Relaxed structures: F-43m LiZnP(110) on P-4m2 AlInP2(100) [zincblende (110)]

1 cell of LiZnP(110) on 1 of AlInP2(100), with [1-10] along [010]; the film is strained by +0.0% and −0.6% in the plane and +0.2% along its normal. The learned potential PET-MAD placed the film on the substrate, for up to three pairs of terminations. DFT then relaxed up to 6 Å on each side of the interface, with the rest of the substrate held and the rest of the film rigid, and the same atoms of each slab alone.

The interface (5 Al, 5 In, 11 Li, 21 P and 11 Zn atoms), relaxed in r2SCAN+rVV10:
53
Lattice="3.9996 0 0 0 5.688 0 0 0 53.76" pbc="T T F"
P 1.995 3.938 6.686
In 3.994 5.266 7.268
P 0 1.528 8.824
Al 2.001 2.82 8.775
P 2.001 4.105 10.817
In 0.002 5.67 10.864
P 0 1.55 12.832
Al 2 2.844 12.832
In 0 0 14.832
P 2 4.138 14.832
P 0 1.55 16.832
Al 2 2.844 16.832
In 0 0 18.832
P 2 4.138 18.832
P 0 1.544 20.84
Al 2 2.839 20.82
P 2 4.144 22.802
In 0 5.686 22.847
Al 2 2.842 24.783
P 0 1.502 24.886
P 1.999 4.251 26.736
Zn 0 5.676 26.735
Li 0 2.856 26.925
P 0 1.353 28.81
Zn 1.999 2.785 28.782
Li 1.999 5.616 28.781
Li 0 2.773 30.808
P 2 4.206 30.799
Zn 3.999 5.626 30.811
P 0 1.36 32.819
Zn 2 2.782 32.817
Li 1.999 5.622 32.818
Li 3.999 2.778 34.833
P 2 4.204 34.834
Zn 0 5.626 34.832
P 0 1.36 36.849
Zn 2 2.782 36.847
Li 1.999 5.622 36.848
Li 3.999 2.778 38.864
P 2 4.204 38.865
Zn 0 5.626 38.863
P 0 1.36 40.88
Zn 2 2.782 40.878
Li 1.999 5.622 40.879
Li 0.001 2.771 42.885
P 2 4.198 42.869
Zn 3.999 5.616 42.874
Li 1.999 5.665 44.825
P 0 1.396 44.927
Zn 2.001 2.83 44.925
Zn 3.999 5.287 46.488
P 2.001 4.189 46.927
Li 3.999 2.71 47.112

The strained slab of F-43m LiZnP(110) alone (11 Li, 11 P and 11 Zn atoms), relaxed in r2SCAN+rVV10:
33
Lattice="3.9996 0 0 0 5.688 0 0 0 33.6" pbc="T T F"
Li 3.999 2.693 6.492
P 1.999 4.196 6.696
Zn 3.999 5.285 7.165
P 3.999 1.397 8.72
Zn 1.999 2.828 8.698
Li 1.999 5.657 8.803
Li 3.999 2.769 10.756
P 1.999 4.206 10.774
Zn 3.999 5.62 10.775
P 3.999 1.366 12.774
Zn 1.999 2.788 12.772
Li 1.998 5.628 12.773
Li 3.998 2.784 14.788
P 1.999 4.21 14.789
Zn 3.999 5.632 14.787
P 3.999 1.366 16.804
Zn 1.999 2.788 16.802
Li 1.998 5.628 16.803
Li 3.998 2.784 18.819
P 1.999 4.21 18.82
Zn 3.999 5.632 18.818
P 3.999 1.366 20.835
Zn 1.999 2.788 20.833
Li 1.998 5.628 20.834
Li 0 2.777 22.84
P 1.999 4.204 22.824
Zn 3.998 5.622 22.829
Li 1.999 5.671 24.78
P 3.999 1.403 24.882
Zn 2 2.836 24.88
Zn 3.998 5.293 26.443
P 2 4.195 26.882
Li 3.998 2.717 27.067

The interface (5 Al, 5 In, 11 Li, 21 P and 11 Zn atoms), relaxed in r2SCAN+rVV10:
53
Lattice="3.9996 0 0 0 5.688 0 0 0 53.76" pbc="T T F"
P 3.997 1.447 6.581
Al 1.998 2.474 7.255
In 0.002 0.021 8.706
P 2 4.163 8.873
P 0.001 1.526 10.793
Al 2.001 2.829 10.85
In 0 0 12.822
P 2 4.138 12.822
P 0 1.55 14.822
Al 2 2.844 14.822
In 0 0 16.822
P 2 4.138 16.822
P 0 1.55 18.821
Al 2 2.844 18.821
In 3.998 0.001 20.817
P 1.998 4.141 20.818
P 3.997 1.552 22.816
Al 1.997 2.846 22.821
In 3.995 5.627 24.746
P 1.996 4.068 24.845
Zn 1.994 2.705 26.842
P 3.994 1.328 26.924
Li 1.994 5.551 26.946
Li 3.993 2.715 28.922
P 1.993 4.12 28.894
Zn 3.993 5.554 28.895
P 3.993 1.28 30.913
Zn 1.993 2.696 30.912
Li 1.993 5.534 30.905
Li 3.992 2.698 32.921
P 1.993 4.124 32.922
Zn 3.993 5.546 32.92
P 3.993 1.28 34.937
Zn 1.993 2.702 34.935
Li 1.992 5.542 34.936
Li 3.992 2.698 36.951
P 1.993 4.124 36.952
Zn 3.993 5.546 36.95
P 3.993 1.28 38.968
Zn 1.993 2.702 38.966
Li 1.992 5.542 38.967
Li 3.992 2.698 40.982
P 1.993 4.124 40.983
Zn 3.993 5.546 40.981
P 3.993 1.274 42.972
Zn 1.992 2.692 42.977
Li 1.993 5.535 42.987
Li 3.992 2.74 44.928
P 1.993 4.16 45.03
Zn 3.994 5.594 45.028
Zn 1.992 2.363 46.591
P 3.994 1.264 47.03
Li 1.992 5.474 47.215
